Relaxed structures from a DFT study of Pt on Ge's site at the perfect screw dislocation in Ge (Fd-3m)

They can include metastable forms and reference structures, such as a clean host or a free molecule. Learned potentials proposed many of the starting structures, and made any amorphous part.

The defect in the dipole's cell (Ge575Pt), relaxed in r2SCAN:
576
Lattice="21.2816 -19.7002 2.0054 20.7081 19.7002 -2.014 0 0 16.0607" pbc="T T T"
Ge 30.171 10.251 -1.019
Ge 27.835 9.482 -0.783
Ge 13.864 6.899 -0.651
Ge 13.868 9.358 -0.709
Ge 25.519 6.197 -0.564
Ge 16.185 10.204 -0.574
Ge 23.173 10.288 -0.568
Ge 25.487 13.592 -0.612
Ge 18.552 6.138 -0.483
Ge 20.866 6.984 -0.475
Ge 20.855 9.444 -0.521
Ge 16.186 12.665 -0.546
Ge 23.166 12.75 -0.518
Ge 18.5 13.506 -0.472
Ge 18.586 3.68 -0.335
Ge 18.475 15.964 -0.34
Ge 20.782 16.819 -0.32
Ge 20.717 19.273 -0.068
Ge 16.451 0.372 -0.024
Ge 40.811 0.402 -0.009
Ge 14.192 -0.478 0.05
Ge 5.835 0.474 0.081
Ge 30.068 0.549 0.288
Ge 25.753 -3.664 0.424
Ge 14.12 -2.943 0.373
Ge 5.71 2.924 0.375
Ge 36.071 3.621 0.387
Ge 33.756 2.756 0.515
Ge 28.071 -2.817 0.566
Ge 8.043 3.672 0.633
Ge 11.831 -6.299 0.741
Ge 11.839 -3.878 0.664
Ge 8.037 6.151 0.743
Ge 30.462 -6.973 0.885
Ge 31.344 6.968 0.867
Ge 31.348 9.43 0.939
Ge 30.462 -9.441 0.97
Ge 10.343 9.416 1.033
Ge 9.475 -6.988 1.077
Ge 10.354 6.949 1.102
Ge 32.776 -6.171 1.238
Ge 28.991 6.278 1.209
Ge 32.774 -3.691 1.337
Ge 28.983 3.857 1.291
Ge 12.686 10.19 1.252
Ge 26.678 10.291 1.281
Ge 26.675 12.76 1.342
Ge 7.065 -2.773 1.434
Ge 12.753 2.794 1.409
Ge 15.05 6.104 1.404
Ge 17.362 9.401 1.448
Ge 24.35 9.474 1.42
Ge 22.04 6.169 1.54
Ge 17.369 6.941 1.498
Ge 24.355 7.014 1.456
Ge 19.678 10.244 1.487
Ge 19.668 12.703 1.529
Ge 15.01 13.48 1.45
Ge 21.982 13.547 1.515
Ge 4.749 -3.639 1.555
Ge 35.106 -2.941 1.588
Ge 26.704 2.92 1.588
Ge 15.071 3.641 1.556
Ge 10.755 -0.569 1.674
Ge 19.761 2.855 1.708
Ge 22.066 3.708 1.682
Ge 21.949 16.005 1.657
Ge 34.982 -0.493 1.873
Ge 26.631 0.455 1.915
Ge 17.546 -0.463 2.047
Ge 24.374 -0.4 2.001
Ge 2.291 0.431 1.972
Ge 12.973 0.365 1.967
Ge 19.844 0.4 1.992
Ge 37.299 0.369 1.976
Ge 6.973 -0.338 2.112
Ge 20.038 -16.844 2.258
Ge 22.344 -15.992 2.276
Ge 22.236 -3.704 2.318
Ge 17.603 -2.925 2.295
Ge 37.252 2.817 2.343
Ge 22.319 -13.537 2.402
Ge 15.291 -3.76 2.385
Ge 24.541 -2.847 2.36
Ge 4.535 3.746 2.389
Ge 17.652 -12.773 2.457
Ge 24.628 -12.685 2.515
Ge 17.639 -10.311 2.503
Ge 19.954 -9.468 2.468
Ge 19.954 -7.01 2.451
Ge 15.307 -6.217 2.522
Ge 22.269 -6.162 2.471
Ge 15.331 -13.612 2.552
Ge 24.62 -10.226 2.585
Ge 26.951 -6.924 2.641
Ge 10.628 -2.896 2.611
Ge 12.972 -9.5 2.716
Ge 26.939 -9.382 2.712
Ge 12.991 -7.05 2.737
Ge 29.308 -3.657 2.703
Ge 32.541 3.634 2.652
Ge 29.29 -6.131 2.828
Ge 9.198 3.007 2.767
Ge 32.534 6.104 2.792
Ge 30.095 0.591 2.931
Ge 9.103 0.597 3.047
Ge 30.176 10.265 3.012
Ge 33.978 -7.057 3.243
Ge 8.301 -6.131 3.157
Ge 30.191 3.001 3.212
Ge 11.546 6.112 3.179
Ge 8.316 -3.656 3.278
Ge 11.552 3.64 3.319
Ge 27.843 7.019 3.283
Ge 13.862 9.396 3.307
Ge 27.845 9.48 3.269
Ge 31.618 -2.897 3.367
Ge 13.871 6.929 3.37
Ge 16.188 10.213 3.438
Ge 23.173 10.279 3.445
Ge 25.484 13.58 3.39
Ge 18.546 6.13 3.529
Ge 25.52 6.202 3.461
Ge 20.862 6.977 3.536
Ge 20.854 9.437 3.491
Ge 16.18 12.672 3.469
Ge 23.165 12.739 3.493
Ge 18.495 13.516 3.545
Ge 36.278 -3.762 3.591
Ge 3.544 -2.835 3.624
Ge 16.265 2.815 3.622
Ge 25.539 3.743 3.591
Ge 38.586 -2.918 3.69
Ge 23.234 2.891 3.712
Ge 18.576 3.669 3.675
Ge 18.469 15.977 3.681
Ge 20.775 16.827 3.701
Ge 38.53 -0.46 3.927
Ge 27.967 -0.345 3.867
Ge 3.378 -0.39 3.975
Ge 21.005 -0.429 4.032
Ge 16.311 0.367 3.994
Ge 23.287 0.435 3.997
Ge 33.961 0.362 4.008
Ge 40.832 0.391 3.975
Ge 20.692 19.282 3.978
Ge 13.992 -0.494 4.102
Ge 5.636 0.462 4.062
Ge 23.52 -16.818 4.255
Ge 18.857 -16.036 4.3
Ge 18.775 -3.763 4.323
Ge 21.072 -2.888 4.296
Ge 31.747 -0.574 4.304
Ge 18.827 -13.577 4.443
Ge 21.149 -12.738 4.415
Ge 25.741 -3.646 4.435
Ge 14.116 -2.943 4.39
Ge 5.707 2.926 4.39
Ge 36.054 3.629 4.414
Ge 25.79 -13.495 4.534
Ge 21.116 -10.281 4.476
Ge 16.448 -9.498 4.512
Ge 16.48 -7.041 4.518
Ge 23.445 -6.964 4.509
Ge 18.809 -6.236 4.477
Ge 28.056 -2.78 4.549
Ge 14.151 -12.796 4.606
Ge 23.431 -9.427 4.581
Ge 25.765 -6.114 4.601
Ge 11.782 -3.691 4.642
Ge 33.739 2.789 4.563
Ge 28.115 -12.686 4.708
Ge 14.141 -10.341 4.672
Ge 28.093 -10.229 4.747
Ge 11.785 -6.17 4.745
Ge 7.988 3.861 4.688
Ge 7.995 6.281 4.774
Ge 30.462 -6.989 4.906
Ge 31.355 6.949 4.874
Ge 30.436 -9.449 4.993
Ge 10.362 9.427 5.04
Ge 31.36 9.416 4.955
Ge 9.468 -6.969 5.105
Ge 10.352 6.966 5.108
Ge 32.819 -6.303 5.237
Ge 29.039 6.15 5.24
Ge 32.827 -3.883 5.312
Ge 29.042 3.67 5.347
Ge 12.693 10.21 5.292
Ge 26.659 10.316 5.296
Ge 7.076 -2.815 5.415
Ge 15.05 6.089 5.417
Ge 24.344 9.473 5.438
Ge 26.659 12.773 5.362
Ge 12.764 2.758 5.456
Ge 17.369 6.936 5.513
Ge 24.347 7.013 5.473
Ge 17.362 9.399 5.46
Ge 19.681 10.243 5.499
Ge 19.673 12.704 5.539
Ge 15.016 13.485 5.474
Ge 21.99 13.551 5.526
Ge 4.756 -3.659 5.556
Ge 35.106 -2.947 5.601
Ge 26.708 2.921 5.604
Ge 15.08 3.62 5.574
Ge 22.033 6.172 5.553
Ge 9.071 0.551 5.689
Ge 19.754 2.857 5.718
Ge 22.059 3.713 5.692
Ge 21.961 16.013 5.667
Ge 35.18 -0.485 5.921
Ge 26.831 0.472 5.895
Ge 17.54 -0.464 6.005
Ge 6.855 -0.387 5.975
Ge 24.511 -0.394 6.01
Ge 2.283 0.442 6.044
Ge 19.82 0.401 5.978
Ge 37.437 0.365 5.997
Ge 12.855 0.323 6.13
Ge 20.04 -16.858 6.266
Ge 22.345 -16.014 6.281
Ge 22.245 -3.71 6.341
Ge 17.593 -2.921 6.291
Ge 37.263 2.807 6.348
Ge 22.31 -13.555 6.414
Ge 15.288 -3.768 6.402
Ge 24.557 -2.843 6.388
Ge 4.534 3.75 6.397
Ge 17.623 -12.781 6.467
Ge 24.612 -12.678 6.539
Ge 17.596 -10.326 6.498
Ge 19.934 -9.621 6.53
Ge 19.981 -7.108 6.502
Ge 15.308 -6.227 6.531
Ge 22.272 -6.179 6.504
Ge 15.314 -13.615 6.576
Ge 26.945 -6.951 6.649
Ge 9.199 2.875 6.633
Ge 24.537 -10.22 6.652
Ge 12.985 -9.501 6.713
Ge 26.907 -9.416 6.742
Ge 12.984 -7.04 6.701
Ge 29.267 -3.662 6.688
Ge 32.508 3.638 6.702
Ge 29.273 -6.135 6.836
Ge 10.629 -3.022 6.775
Ge 32.523 6.112 6.821
Ge 31.719 -0.615 6.946
Ge 30.176 10.251 7.021
Ge 10.726 -0.613 7.061
Ge 8.28 -6.126 7.184
Ge 31.621 -3.026 7.233
Ge 11.527 6.108 7.185
Ge 27.834 7.03 7.247
Ge 33.976 -7.033 7.309
Ge 8.277 -3.656 7.327
Ge 11.511 3.634 7.302
Ge 13.872 9.361 7.314
Ge 27.84 9.481 7.252
Ge 30.2 2.88 7.377
Ge 13.866 6.902 7.377
Ge 25.487 13.594 7.418
Ge 18.553 6.138 7.546
Ge 25.521 6.196 7.468
Ge 20.856 9.444 7.509
Ge 16.189 10.207 7.452
Ge 23.174 10.288 7.462
Ge 16.188 12.668 7.484
Ge 23.167 12.75 7.512
Ge 36.279 -3.758 7.604
Ge 3.565 -2.836 7.628
Ge 16.283 2.822 7.648
Ge 25.536 3.739 7.61
Ge 20.867 6.984 7.554
Ge 18.502 13.51 7.557
Ge 38.584 -2.908 7.717
Ge 23.228 2.893 7.717
Ge 18.587 3.68 7.693
Ge 18.478 15.97 7.691
Ge 20.783 16.828 7.71
Ge 33.85 0.324 7.873
Ge 38.531 -0.452 7.996
Ge 3.518 -0.384 7.996
Ge 20.984 -0.423 8.017
Ge 27.857 -0.376 8.029
Ge 16.45 0.374 8
Ge 23.284 0.436 7.962
Ge 40.814 0.412 8.021
Ge 20.717 19.286 7.964
Ge 14.192 -0.478 8.081
Ge 5.837 0.477 8.11
Ge 23.508 -16.796 8.287
Ge 18.858 -16.046 8.304
Ge 21.073 -12.643 8.341
Ge 18.766 -3.741 8.316
Ge 21.067 -2.877 8.302
Ge 30.073 0.557 8.319
Ge 18.815 -13.591 8.438
Ge 14.12 -2.943 8.403
Ge 5.71 2.927 8.399
Ge 36.075 3.629 8.418
Ge 25.797 -13.49 8.55
Pt 21.199 -10.246 8.472
Ge 16.48 -7.042 8.532
Ge 23.489 -6.93 8.537
Ge 18.799 -6.207 8.458
Ge 25.765 -3.642 8.456
Ge 33.76 2.761 8.547
Ge 14.147 -12.779 8.631
Ge 16.494 -9.503 8.553
Ge 25.803 -6.097 8.621
Ge 28.081 -2.8 8.599
Ge 14.159 -10.311 8.699
Ge 23.418 -9.371 8.728
Ge 11.839 -3.878 8.695
Ge 8.044 3.674 8.661
Ge 28.114 -12.661 8.772
Ge 28.124 -10.207 8.777
Ge 11.831 -6.298 8.773
Ge 8.043 6.154 8.769
Ge 30.464 -6.97 8.914
Ge 31.351 6.971 8.9
Ge 30.464 -9.437 8.995
Ge 31.364 9.432 8.976
Ge 9.476 -6.987 9.109
Ge 10.359 6.952 9.129
Ge 10.361 9.42 9.055
Ge 28.997 6.282 9.241
Ge 32.779 -6.167 9.267
Ge 28.988 3.862 9.323
Ge 12.698 10.193 9.275
Ge 26.676 10.291 9.311
Ge 32.777 -3.687 9.367
Ge 12.753 2.797 9.439
Ge 15.051 6.105 9.434
Ge 26.675 12.761 9.371
Ge 7.065 -2.772 9.464
Ge 17.37 6.942 9.527
Ge 24.356 7.014 9.486
Ge 17.361 9.402 9.476
Ge 24.349 9.474 9.451
Ge 19.678 10.246 9.515
Ge 15.014 13.485 9.48
Ge 21.982 13.55 9.544
Ge 4.749 -3.636 9.585
Ge 35.109 -2.936 9.618
Ge 26.71 2.927 9.62
Ge 15.072 3.642 9.584
Ge 22.04 6.169 9.57
Ge 19.668 12.705 9.559
Ge 10.756 -0.568 9.703
Ge 19.761 2.857 9.736
Ge 22.067 3.709 9.711
Ge 21.949 16.009 9.687
Ge 34.986 -0.487 9.904
Ge 26.639 0.464 9.946
Ge 24.381 -0.386 10.033
Ge 12.973 0.367 9.995
Ge 19.844 0.402 10.019
Ge 37.304 0.379 10.007
Ge 2.283 0.464 9.994
Ge 17.545 -0.46 10.068
Ge 6.974 -0.336 10.14
Ge 20.037 -16.828 10.286
Ge 22.327 -15.929 10.284
Ge 17.601 -2.92 10.309
Ge 22.283 -13.432 10.385
Ge 15.292 -3.761 10.412
Ge 22.248 -3.674 10.352
Ge 24.554 -2.829 10.392
Ge 37.259 2.828 10.373
Ge 4.54 3.752 10.411
Ge 17.67 -12.755 10.474
Ge 24.622 -12.655 10.538
Ge 17.757 -10.291 10.504
Ge 20.123 -9.429 10.461
Ge 19.984 -6.974 10.481
Ge 15.31 -6.218 10.546
Ge 22.29 -6.124 10.504
Ge 15.345 -13.6 10.582
Ge 24.703 -10.196 10.638
Ge 10.628 -2.895 10.641
Ge 26.978 -6.909 10.675
Ge 29.322 -3.645 10.733
Ge 32.548 3.643 10.684
Ge 12.993 -9.5 10.754
Ge 27.007 -9.363 10.765
Ge 12.996 -7.049 10.766
Ge 9.199 3.009 10.795
Ge 32.548 6.112 10.824
Ge 29.311 -6.116 10.863
Ge 30.101 0.598 10.963
Ge 30.176 10.266 11.039
Ge 9.104 0.598 11.076
Ge 8.301 -6.129 11.188
Ge 30.198 3.008 11.244
Ge 11.548 6.113 11.208
Ge 33.983 -7.053 11.273
Ge 8.316 -3.654 11.307
Ge 11.552 3.642 11.349
Ge 27.843 7.022 11.313
Ge 13.863 9.396 11.338
Ge 27.844 9.482 11.298
Ge 31.629 -2.887 11.399
Ge 13.872 6.93 11.4
Ge 25.482 13.583 11.417
Ge 25.521 6.205 11.492
Ge 20.851 9.437 11.52
Ge 16.188 10.214 11.468
Ge 23.169 10.28 11.474
Ge 16.18 12.673 11.5
Ge 23.164 12.741 11.522
Ge 36.282 -3.757 11.622
Ge 3.541 -2.825 11.648
Ge 25.54 3.747 11.622
Ge 18.544 6.131 11.559
Ge 20.86 6.977 11.565
Ge 18.495 13.517 11.575
Ge 38.589 -2.91 11.721
Ge 16.264 2.815 11.651
Ge 23.236 2.898 11.743
Ge 18.575 3.67 11.704
Ge 18.469 15.977 11.711
Ge 20.775 16.828 11.731
Ge 27.973 -0.339 11.898
Ge 38.535 -0.451 11.958
Ge 3.375 -0.374 11.996
Ge 16.311 0.367 12.021
Ge 23.29 0.444 12.029
Ge 33.97 0.375 12.04
Ge 40.836 0.407 12.009
Ge 20.693 19.282 12.007
Ge 13.991 -0.493 12.13
Ge 21.007 -0.413 12.062
Ge 5.637 0.465 12.09
Ge 23.509 -16.77 12.275
Ge 18.863 -16.017 12.332
Ge 18.773 -3.726 12.337
Ge 21.076 -2.867 12.326
Ge 31.756 -0.564 12.335
Ge 14.116 -2.942 12.416
Ge 5.708 2.929 12.416
Ge 36.069 3.648 12.447
Ge 18.838 -13.555 12.467
Ge 25.799 -13.49 12.546
Ge 21.152 -12.698 12.451
Ge 21.167 -10.239 12.534
Ge 16.527 -9.493 12.536
Ge 16.49 -7.033 12.539
Ge 23.465 -6.949 12.534
Ge 18.8 -6.186 12.486
Ge 25.751 -3.635 12.466
Ge 14.171 -12.786 12.638
Ge 23.488 -9.413 12.61
Ge 25.783 -6.102 12.631
Ge 28.067 -2.773 12.58
Ge 33.751 2.803 12.595
Ge 28.126 -12.681 12.732
Ge 14.195 -10.332 12.697
Ge 11.782 -3.69 12.671
Ge 7.99 3.861 12.717
Ge 28.162 -10.225 12.778
Ge 11.785 -6.169 12.772
Ge 7.998 6.28 12.8
Ge 30.476 -6.985 12.939
Ge 31.357 6.951 12.902
Ge 30.482 -9.446 13.024
Ge 31.363 9.417 12.977
Ge 9.469 -6.967 13.135
Ge 10.355 6.965 13.139
Ge 10.376 9.425 13.081
Ge 32.828 -6.295 13.269
Ge 32.836 -3.876 13.344
Ge 29.041 6.152 13.269
Ge 12.7 10.209 13.328
Ge 26.655 10.319 13.323
Ge 7.075 -2.814 13.444
Ge 29.043 3.673 13.376
Ge 15.048 6.087 13.448
Ge 26.656 12.776 13.39
Ge 12.762 2.758 13.486
Ge 17.367 6.935 13.544
Ge 24.345 7.015 13.503
Ge 17.358 9.398 13.492
Ge 24.34 9.475 13.467
Ge 19.678 10.242 13.53
Ge 15.016 13.484 13.505
Ge 4.754 -3.654 13.581
Ge 35.113 -2.938 13.632
Ge 26.71 2.923 13.636
Ge 15.079 3.618 13.606
Ge 22.031 6.174 13.584
Ge 19.672 12.703 13.569
Ge 21.989 13.55 13.556
Ge 9.071 0.551 13.719
Ge 19.752 2.861 13.749
Ge 22.057 3.716 13.723
Ge 21.96 16.01 13.696
Ge 26.835 0.475 13.927
Ge 17.538 -0.457 14.035
Ge 35.187 -0.475 13.952
Ge 6.854 -0.385 14.005
Ge 24.516 -0.386 14.041
Ge 19.819 0.406 14.01
Ge 37.444 0.377 14.03
Ge 2.285 0.438 14.071
Ge 12.855 0.323 14.16
Ge 20.046 -16.839 14.297
Ge 22.35 -15.984 14.318
Ge 17.591 -2.913 14.321
Ge 22.326 -13.524 14.449
Ge 15.287 -3.765 14.428
Ge 22.252 -3.685 14.368
Ge 24.564 -2.832 14.417
Ge 37.278 2.821 14.379
Ge 4.538 3.742 14.429
Ge 17.662 -12.753 14.504
Ge 19.974 -9.443 14.535
Ge 19.968 -6.988 14.504
Ge 22.285 -6.145 14.516
Ge 15.343 -13.592 14.611
Ge 24.641 -12.686 14.558
Ge 17.66 -10.292 14.554
Ge 24.648 -10.228 14.63
Ge 15.307 -6.225 14.554
Ge 12.992 -9.499 14.726
Ge 12.984 -7.04 14.727
Ge 26.957 -6.948 14.678
Ge 29.274 -3.661 14.717
Ge 9.198 2.875 14.663
Ge 32.506 3.637 14.732
Ge 26.971 -9.414 14.751
Ge 10.629 -3.022 14.805
Ge 32.522 6.112 14.849
Ge 29.279 -6.132 14.866
Ge 31.721 -0.615 14.975
Ge 10.725 -0.613 15.092
Ge 8.279 -6.125 15.213
Ge 11.524 6.105 15.217
Ge 33.978 -7.033 15.342
Ge 31.625 -3.024 15.264
Ge 11.51 3.631 15.334
Ge 27.831 7.031 15.275
Ge 8.276 -3.655 15.357
Ge 30.196 2.875 15.406
Ge 36.279 -3.759 15.635
Ge 25.533 3.739 15.64
Ge 38.582 -2.911 15.747
Ge 3.566 -2.842 15.657
Ge 16.282 2.821 15.681
Ge 23.226 2.894 15.748
Ge 33.849 0.322 15.903
Ge 38.53 -0.459 16.026
Ge 3.519 -0.394 16.023
Ge 20.982 -0.422 16.048
Ge 23.282 0.437 15.993
Ge 27.852 -0.389 16.062
Ge 23.514 -16.805 16.313
Ge 18.873 -16.021 16.343
Ge 21.065 -2.876 16.334
Ge 18.759 -3.726 16.354
Ge 18.839 -13.564 16.484
Ge 21.153 -12.72 16.467
Ge 21.147 -10.264 16.533
Ge 18.783 -6.185 16.497
Ge 25.806 -13.499 16.58
Ge 16.47 -9.492 16.576
Ge 23.461 -9.42 16.613
Ge 16.469 -7.033 16.562
Ge 23.453 -6.96 16.551
Ge 25.774 -6.126 16.642
Ge 14.147 -12.778 16.659
Ge 14.143 -10.309 16.72
Ge 28.12 -12.665 16.801
Ge 28.126 -10.212 16.813
